Relaxed surfaces of Ni3CoPt2 (C2/m)

Miller indices refer to the conventional cell with roughly a = 13.6 Å, b = 2.6 Å, c = 4.4 Å, beta = 109.8°. A slab's termination, or an adsorbate's site, needn't be the most stable one. Unless it was free, the lattice is the bulk crystal's, which may come from another functional.

A (001) slab (3 Co, 9 Ni and 6 Pt atoms, net moment 15.5 μB), relaxed in r2SCAN with the first 9 atoms held:
18
Lattice="2.6487 0 0 1.3243 6.7863 0 0 0 24.6569" pbc="T T F"
Pt 2.649 2.929 5.895
Pt 1.324 5.338 5.874
Co 1.324 0.746 5.995
Ni 2.649 4.585 7.941
Ni 1.324 2.222 7.951
Ni 1.324 6.772 7.955
Pt 2.649 1.431 10.048
Pt 1.324 3.856 10.03
Co 2.649 6.037 10.039
Ni 1.324 0.708 12.134
Ni 2.649 3.091 12.132
Ni 1.324 5.294 12.126
Pt 1.324 2.361 14.194
Co 2.649 4.547 14.224
Pt 1.324 6.722 14.217
Ni 1.324 3.856 16.246
Ni 2.649 1.543 16.279
Ni 2.649 5.989 16.289

A (001) slab with O added as an adsorbate (9 Co, 27 Ni, 1 O and 18 Pt atoms, net moment 47.5 μB), relaxed in r2SCAN with the first 27 atoms held:
55
Lattice="3.973 6.7863 0 -3.973 6.7863 0 0 0 24.6569" pbc="T T F"
Pt 0 2.929 5.895
Pt -1.324 5.338 5.874
Pt 1.324 5.338 5.874
Pt -1.324 9.716 5.895
Pt 1.324 9.716 5.895
Pt 0 12.124 5.874
Co -2.649 7.532 5.995
Co 0 7.532 5.995
Co 2.649 7.532 5.995
Ni -2.649 4.585 7.941
Ni 0 4.585 7.941
Ni 2.649 4.585 7.941
Ni -1.324 6.772 7.955
Ni 1.324 6.772 7.955
Ni -2.649 9.008 7.951
Ni 0 9.008 7.951
Ni 2.649 9.008 7.951
Ni 0 13.558 7.955
Pt 0 1.431 10.048
Pt -1.324 3.856 10.03
Pt 1.324 3.856 10.03
Co -2.649 6.037 10.039
Co 0 6.037 10.039
Co 2.649 6.037 10.039
Pt -1.324 8.218 10.048
Pt 1.324 8.218 10.048
Pt 0 10.642 10.03
Ni -0.012 3.084 12.135
Ni -1.328 5.286 12.135
Ni 1.324 5.284 12.133
Ni -2.649 7.492 12.136
Ni -0.005 7.489 12.141
Ni 2.654 7.489 12.141
Ni -1.312 9.871 12.135
Ni 1.324 9.88 12.125
Ni 0.004 12.073 12.135
Pt -1.324 2.351 14.205
Pt 1.324 2.355 14.176
Co -2.649 4.539 14.242
Co -0.012 4.54 14.228
Pt -1.332 6.717 14.222
Pt 1.324 6.718 14.212
Pt 0 9.138 14.205
Co -1.312 11.326 14.228
Pt 0.008 13.504 14.222
Ni -1.325 3.844 16.248
Ni 1.324 3.879 16.226
Ni 0 10.63 16.248
Ni -0.066 1.58 16.326
Ni 0.052 5.962 16.286
Ni 2.596 5.962 16.286
Ni 1.324 8.32 16.284
Ni -1.258 8.366 16.326
Ni -2.649 5.92 16.377
O -2.649 7.576 17.221
